Relaxed structures from a DFT study of cyclo[C(CC)CHCH(O)CHCHCH] adsorbed on Mo(111)

They can include metastable forms and reference structures, such as a clean host or a free molecule. Learned potentials proposed many of the starting structures, and made any amorphous part.

A slab (C8H5Mo84O), relaxed in rev-vdW-DF2 with the first 42 atoms held:
98
Lattice="11.7814 0 0 -5.8907 10.203 0 0 0 27.5" pbc="T T F"
Mo 9.257 0.486 6
Mo 1.683 1.943 6
Mo 5.891 3.401 6
Mo -1.683 4.859 6
Mo 2.525 6.316 6
Mo 6.732 7.774 6
Mo -0.841 9.231 6
Mo 6.732 0.972 6.909
Mo -0.841 2.429 6.909
Mo 3.366 3.887 6.909
Mo 7.574 5.344 6.909
Mo 0 6.802 6.909
Mo 4.208 8.26 6.909
Mo -3.366 9.717 6.909
Mo 0 0 7.818
Mo 4.208 1.458 7.818
Mo 8.415 2.915 7.818
Mo 0.842 4.373 7.818
Mo 5.049 5.83 7.818
Mo -2.525 7.288 7.818
Mo 1.683 8.745 7.818
Mo 9.257 0.486 8.727
Mo 1.683 1.943 8.727
Mo 5.891 3.401 8.727
Mo -1.683 4.859 8.727
Mo 2.525 6.316 8.727
Mo 6.732 7.774 8.727
Mo -0.841 9.231 8.727
Mo 6.732 0.972 9.636
Mo -0.841 2.429 9.636
Mo 3.366 3.887 9.636
Mo 7.574 5.344 9.636
Mo 0 6.802 9.636
Mo 4.208 8.26 9.636
Mo -3.366 9.717 9.636
Mo 0 0 10.545
Mo 4.208 1.458 10.545
Mo 8.415 2.915 10.545
Mo 0.842 4.373 10.545
Mo 5.049 5.83 10.545
Mo -2.525 7.288 10.545
Mo 1.683 8.745 10.545
Mo 9.257 0.481 11.468
Mo 1.686 1.94 11.472
Mo 5.887 3.401 11.467
Mo -1.689 4.86 11.454
Mo 2.524 6.322 11.464
Mo 6.728 7.767 11.469
Mo -0.838 9.249 11.47
Mo 6.737 0.979 12.422
Mo -0.837 2.42 12.394
Mo 3.367 3.879 12.389
Mo 7.569 5.342 12.357
Mo -0.007 6.814 12.381
Mo 4.21 8.266 12.394
Mo -3.361 9.709 12.409
Mo 4.215 1.467 13.331
Mo 8.423 2.912 13.269
Mo 0.819 4.381 13.273
Mo 5.048 5.809 13.304
Mo -2.536 7.29 13.263
Mo 1.67 8.761 13.301
Mo -5.88 10.192 13.307
Mo 9.264 0.5 14.246
Mo 1.693 1.91 14.242
Mo -1.692 4.868 14.182
Mo 2.538 6.356 14.233
Mo 6.743 7.773 14.247
Mo 5.951 3.395 14.26
Mo -0.889 9.229 14.27
Mo -0.812 2.417 15.013
Mo 3.208 3.905 15.035
Mo 7.632 5.391 15.026
Mo -0.026 6.813 14.993
Mo 4.211 8.279 15.024
Mo 6.771 0.914 15.101
Mo -3.362 9.681 15.069
Mo 0.794 4.407 15.746
Mo 4.281 1.505 15.826
Mo 5.003 5.77 15.759
Mo 1.665 8.732 15.755
Mo 5.891 10.188 15.756
Mo 8.497 3.015 15.91
Mo -2.496 7.16 15.921
C 4.921 3.616 16.214
C 5.917 2.708 16.664
H 6.715 5.285 17.275
C 7.503 4.495 17.383
C 7.025 3.129 17.533
O -2.644 6.249 17.619
C -2.049 3.867 17.865
H -0.985 4.12 17.944
C 7.973 2.148 17.985
H 7.666 1.109 18.113
C 9.332 2.534 18.103
C 8.735 4.988 18.125
H 10.087 1.763 18.279
H 8.578 5.133 19.217

A slab (C8H5Mo84O), relaxed in rev-vdW-DF2 with the first 42 atoms held:
98
Lattice="11.7814 0 0 -5.8907 10.203 0 0 0 27.5" pbc="T T F"
Mo 9.257 0.486 6
Mo 1.683 1.943 6
Mo 5.891 3.401 6
Mo -1.683 4.859 6
Mo 2.525 6.316 6
Mo 6.732 7.774 6
Mo -0.841 9.231 6
Mo 6.732 0.972 6.909
Mo -0.841 2.429 6.909
Mo 3.366 3.887 6.909
Mo 7.574 5.344 6.909
Mo 0 6.802 6.909
Mo 4.208 8.26 6.909
Mo -3.366 9.717 6.909
Mo 0 0 7.818
Mo 4.208 1.458 7.818
Mo 8.415 2.915 7.818
Mo 0.842 4.373 7.818
Mo 5.049 5.83 7.818
Mo -2.525 7.288 7.818
Mo 1.683 8.745 7.818
Mo 9.257 0.486 8.727
Mo 1.683 1.943 8.727
Mo 5.891 3.401 8.727
Mo -1.683 4.859 8.727
Mo 2.525 6.316 8.727
Mo 6.732 7.774 8.727
Mo -0.841 9.231 8.727
Mo 6.732 0.972 9.636
Mo -0.841 2.429 9.636
Mo 3.366 3.887 9.636
Mo 7.574 5.344 9.636
Mo 0 6.802 9.636
Mo 4.208 8.26 9.636
Mo -3.366 9.717 9.636
Mo 0 0 10.545
Mo 4.208 1.458 10.545
Mo 8.415 2.915 10.545
Mo 0.842 4.373 10.545
Mo 5.049 5.83 10.545
Mo -2.525 7.288 10.545
Mo 1.683 8.745 10.545
Mo 9.268 0.496 11.456
Mo 1.676 1.949 11.473
Mo 5.887 3.403 11.465
Mo -1.67 4.859 11.473
Mo 2.531 6.305 11.473
Mo 6.723 7.77 11.467
Mo -0.851 9.23 11.456
Mo 6.72 0.978 12.375
Mo -0.834 2.445 12.403
Mo 3.36 3.889 12.395
Mo 7.588 5.336 12.388
Mo 0.002 6.801 12.405
Mo 4.204 8.237 12.361
Mo -3.387 9.714 12.393
Mo 1.695 8.753 13.229
Mo 4.193 1.44 13.291
Mo 8.431 2.928 13.3
Mo 0.85 4.371 13.34
Mo 5.035 5.837 13.296
Mo -2.532 7.289 13.297
Mo 5.876 10.196 13.3
Mo 9.237 0.477 14.122
Mo 5.895 3.394 14.23
Mo -0.839 9.233 14.225
Mo 1.621 1.929 14.268
Mo -1.665 4.832 14.291
Mo 2.482 6.383 14.276
Mo 6.706 7.742 14.256
Mo 6.696 1.003 15.015
Mo 7.625 5.327 15.019
Mo -0.056 6.825 15.042
Mo -3.414 9.693 15.017
Mo -0.88 2.392 15.129
Mo 3.408 3.786 15.062
Mo 4.213 8.333 15.117
Mo 4.161 1.418 15.757
Mo 8.365 2.93 15.759
Mo 0.96 4.474 15.821
Mo 5.091 5.725 15.786
Mo -2.545 7.313 15.758
Mo 1.533 8.895 15.845
Mo 5.808 10.158 15.818
C 2.812 5.503 16.336
C 3.479 6.698 16.672
O 10.571 1.208 17.048
C 3.193 7.975 17.288
C 4.308 9.013 17.344
C 8.218 0.361 17.467
C 9.714 0.213 17.718
H 7.84 1.385 17.664
C 1.925 8.203 17.958
H 5.149 8.659 17.97
C 1.49 9.548 18.05
H 1.356 7.363 18.358
H 0.53 9.799 18.505
H 9.886 0.414 18.796

A slab (C8H5Mo84O), relaxed in rev-vdW-DF2 with the first 42 atoms held:
98
Lattice="11.7814 0 0 -5.8907 10.203 0 0 0 27.5" pbc="T T F"
Mo 9.257 0.486 6
Mo 1.683 1.943 6
Mo 5.891 3.401 6
Mo -1.683 4.859 6
Mo 2.525 6.316 6
Mo 6.732 7.774 6
Mo -0.841 9.231 6
Mo 6.732 0.972 6.909
Mo -0.841 2.429 6.909
Mo 3.366 3.887 6.909
Mo 7.574 5.344 6.909
Mo 0 6.802 6.909
Mo 4.208 8.26 6.909
Mo -3.366 9.717 6.909
Mo 0 0 7.818
Mo 4.208 1.458 7.818
Mo 8.415 2.915 7.818
Mo 0.842 4.373 7.818
Mo 5.049 5.83 7.818
Mo -2.525 7.288 7.818
Mo 1.683 8.745 7.818
Mo 9.257 0.486 8.727
Mo 1.683 1.943 8.727
Mo 5.891 3.401 8.727
Mo -1.683 4.859 8.727
Mo 2.525 6.316 8.727
Mo 6.732 7.774 8.727
Mo -0.841 9.231 8.727
Mo 6.732 0.972 9.636
Mo -0.841 2.429 9.636
Mo 3.366 3.887 9.636
Mo 7.574 5.344 9.636
Mo 0 6.802 9.636
Mo 4.208 8.26 9.636
Mo -3.366 9.717 9.636
Mo 0 0 10.545
Mo 4.208 1.458 10.545
Mo 8.415 2.915 10.545
Mo 0.842 4.373 10.545
Mo 5.049 5.83 10.545
Mo -2.525 7.288 10.545
Mo 1.683 8.745 10.545
Mo 9.254 0.483 11.47
Mo 1.677 1.944 11.466
Mo 5.887 3.401 11.469
Mo -1.696 4.863 11.459
Mo 2.535 6.312 11.467
Mo 6.731 7.758 11.471
Mo -0.837 9.243 11.461
Mo 6.742 0.982 12.412
Mo -0.85 2.427 12.396
Mo 3.366 3.88 12.39
Mo 7.565 5.33 12.374
Mo -0.002 6.809 12.372
Mo 4.212 8.256 12.398
Mo -3.371 9.705 12.386
Mo 4.202 1.465 13.297
Mo 8.409 2.931 13.285
Mo 0.815 4.378 13.279
Mo 5.079 5.788 13.341
Mo -2.537 7.284 13.288
Mo 1.691 8.75 13.291
Mo 5.879 10.192 13.303
Mo 9.255 0.507 14.249
Mo 1.668 1.908 14.229
Mo -1.705 4.856 14.2
Mo 2.548 6.342 14.24
Mo 6.724 7.762 14.243
Mo -0.843 9.268 14.232
Mo 5.959 3.386 14.278
Mo -0.839 2.428 15.023
Mo 3.202 3.881 15.035
Mo -0.007 6.823 14.982
Mo 4.221 8.254 15.037
Mo -3.386 9.684 15.018
Mo 6.764 0.894 15.082
Mo 7.661 5.431 15.168
Mo 4.22 1.427 15.792
Mo 0.789 4.4 15.751
Mo 5.02 5.693 15.806
Mo -2.402 7.372 15.807
Mo 1.675 8.712 15.754
Mo 5.865 10.184 15.752
Mo 8.417 2.998 15.941
C 4.893 3.486 16.203
C 5.867 2.535 16.659
O -3.36 6.109 17.084
C 6.913 2.933 17.606
C 7.134 4.332 17.655
H 6.236 4.977 17.656
C -2.294 4.002 17.835
H -1.265 4.378 17.865
C 7.993 2.042 17.964
H 7.825 0.97 18.07
C 9.277 2.621 18.104
C 8.4 5.015 18.055
H 10.136 1.976 18.299
H 8.431 5.507 19.048

A slab (C8H5Mo84O), relaxed in rev-vdW-DF2 with the first 42 atoms held:
98
Lattice="11.7814 0 0 -5.8907 10.203 0 0 0 27.5" pbc="T T F"
Mo 9.257 0.486 6
Mo 1.683 1.943 6
Mo 5.891 3.401 6
Mo -1.683 4.859 6
Mo 2.525 6.316 6
Mo 6.732 7.774 6
Mo -0.841 9.231 6
Mo 6.732 0.972 6.909
Mo -0.841 2.429 6.909
Mo 3.366 3.887 6.909
Mo 7.574 5.344 6.909
Mo 0 6.802 6.909
Mo 4.208 8.26 6.909
Mo -3.366 9.717 6.909
Mo 0 0 7.818
Mo 4.208 1.458 7.818
Mo 8.415 2.915 7.818
Mo 0.842 4.373 7.818
Mo 5.049 5.83 7.818
Mo -2.525 7.288 7.818
Mo 1.683 8.745 7.818
Mo 9.257 0.486 8.727
Mo 1.683 1.943 8.727
Mo 5.891 3.401 8.727
Mo -1.683 4.859 8.727
Mo 2.525 6.316 8.727
Mo 6.732 7.774 8.727
Mo -0.841 9.231 8.727
Mo 6.732 0.972 9.636
Mo -0.841 2.429 9.636
Mo 3.366 3.887 9.636
Mo 7.574 5.344 9.636
Mo 0 6.802 9.636
Mo 4.208 8.26 9.636
Mo -3.366 9.717 9.636
Mo 0 0 10.545
Mo 4.208 1.458 10.545
Mo 8.415 2.915 10.545
Mo 0.842 4.373 10.545
Mo 5.049 5.83 10.545
Mo -2.525 7.288 10.545
Mo 1.683 8.745 10.545
Mo 9.242 0.492 11.456
Mo 1.691 1.954 11.455
Mo 5.891 3.413 11.472
Mo -1.68 4.857 11.478
Mo 2.528 6.309 11.473
Mo 6.737 7.762 11.458
Mo -0.852 9.226 11.468
Mo 6.711 0.973 12.389
Mo -0.859 2.433 12.388
Mo 3.372 3.904 12.391
Mo 7.579 5.35 12.406
Mo 0.001 6.782 12.408
Mo 4.199 8.253 12.369
Mo -3.362 9.698 12.36
Mo 11.775 0.002 13.211
Mo 4.204 1.472 13.283
Mo 8.426 2.919 13.318
Mo 0.851 4.363 13.321
Mo 5.055 5.833 13.33
Mo -2.54 7.287 13.301
Mo 1.661 8.732 13.292
Mo 1.668 1.926 14.128
Mo 9.216 0.498 14.208
Mo 6.718 7.813 14.222
Mo 5.863 3.418 14.258
Mo -1.635 4.835 14.291
Mo 2.506 6.256 14.279
Mo -0.873 9.196 14.252
Mo 6.69 0.959 15.009
Mo 4.128 8.279 14.978
Mo -0.832 2.379 15.117
Mo 3.348 3.86 15.126
Mo 7.62 5.295 15.1
Mo 0.015 6.789 15.056
Mo -3.337 9.824 15.097
Mo 1.638 8.751 15.748
Mo 5.716 10.122 15.743
Mo 4.18 1.439 15.794
Mo 8.377 2.903 15.773
Mo 0.806 4.3 15.811
Mo 5.184 5.995 15.823
Mo -2.581 7.278 15.799
C 6.955 7.126 16.363
C -4.205 8.359 16.715
O 3.241 2.809 17.062
C 2.599 0.48 17.273
C -4.421 9.671 17.326
C 0.786 2.366 17.353
C -0.174 1.319 17.724
C 2.228 1.934 17.654
H 3.443 0.124 17.9
H 0.551 3.297 17.931
C -5.687 10.147 17.88
H 10.656 1.623 18.168
H 5.394 9.437 18.329
H 2.36 2.055 18.75

A slab (C8H5Mo84O), relaxed in rev-vdW-DF2 with the first 42 atoms held:
98
Lattice="11.7814 0 0 -5.8907 10.203 0 0 0 27.5" pbc="T T F"
Mo 9.257 0.486 6
Mo 1.683 1.943 6
Mo 5.891 3.401 6
Mo -1.683 4.859 6
Mo 2.525 6.316 6
Mo 6.732 7.774 6
Mo -0.841 9.231 6
Mo 6.732 0.972 6.909
Mo -0.841 2.429 6.909
Mo 3.366 3.887 6.909
Mo 7.574 5.344 6.909
Mo 0 6.802 6.909
Mo 4.208 8.26 6.909
Mo -3.366 9.717 6.909
Mo 0 0 7.818
Mo 4.208 1.458 7.818
Mo 8.415 2.915 7.818
Mo 0.842 4.373 7.818
Mo 5.049 5.83 7.818
Mo -2.525 7.288 7.818
Mo 1.683 8.745 7.818
Mo 9.257 0.486 8.727
Mo 1.683 1.943 8.727
Mo 5.891 3.401 8.727
Mo -1.683 4.859 8.727
Mo 2.525 6.316 8.727
Mo 6.732 7.774 8.727
Mo -0.841 9.231 8.727
Mo 6.732 0.972 9.636
Mo -0.841 2.429 9.636
Mo 3.366 3.887 9.636
Mo 7.574 5.344 9.636
Mo 0 6.802 9.636
Mo 4.208 8.26 9.636
Mo -3.366 9.717 9.636
Mo 0 0 10.545
Mo 4.208 1.458 10.545
Mo 8.415 2.915 10.545
Mo 0.842 4.373 10.545
Mo 5.049 5.83 10.545
Mo -2.525 7.288 10.545
Mo 1.683 8.745 10.545
Mo 1.679 1.948 11.443
Mo 9.248 0.485 11.471
Mo 5.892 3.409 11.468
Mo -1.677 4.851 11.472
Mo 2.522 6.311 11.473
Mo 6.724 7.78 11.466
Mo -0.835 9.229 11.466
Mo -3.363 9.711 12.35
Mo 6.739 0.983 12.383
Mo -0.85 2.418 12.377
Mo 3.372 3.882 12.392
Mo 7.579 5.346 12.393
Mo 0.003 6.798 12.39
Mo 4.193 8.259 12.407
Mo 4.221 1.45 13.25
Mo 8.382 2.906 13.319
Mo 0.842 4.367 13.312
Mo 5.047 5.837 13.311
Mo -2.534 7.288 13.26
Mo 1.68 8.746 13.309
Mo -5.884 10.199 13.306
Mo 1.677 1.936 14.143
Mo 6.72 7.785 14.211
Mo -0.847 9.242 14.16
Mo 9.203 0.451 14.262
Mo 5.872 3.372 14.27
Mo -1.686 4.886 14.27
Mo 2.492 6.318 14.257
Mo -0.912 2.399 14.996
Mo 7.582 5.373 15.023
Mo 3.413 3.968 15.075
Mo -0.032 6.816 15.068
Mo 4.199 8.257 15.052
Mo -3.362 9.636 15.076
Mo 6.712 0.938 15.169
Mo 0.058 0.156 15.796
Mo 4.067 1.533 15.765
Mo 8.419 2.978 15.771
Mo 0.885 4.196 15.788
Mo 5.084 5.868 15.771
Mo 1.679 8.69 15.797
Mo -2.475 7.334 15.871
C 2.119 2.487 16.287
C 1.983 1.089 16.716
O 0.701 10.043 17.018
C 2.974 0.214 17.363
C -3.308 9 17.492
C 4.363 0.588 17.689
C -0.945 8.284 17.745
H -4.353 8.821 17.766
C -2.334 8.045 17.948
C -0.461 9.732 17.869
H -0.27 7.555 18.204
H 4.478 1.481 18.325
H -2.676 7.143 18.474
H -0.042 9.809 18.893
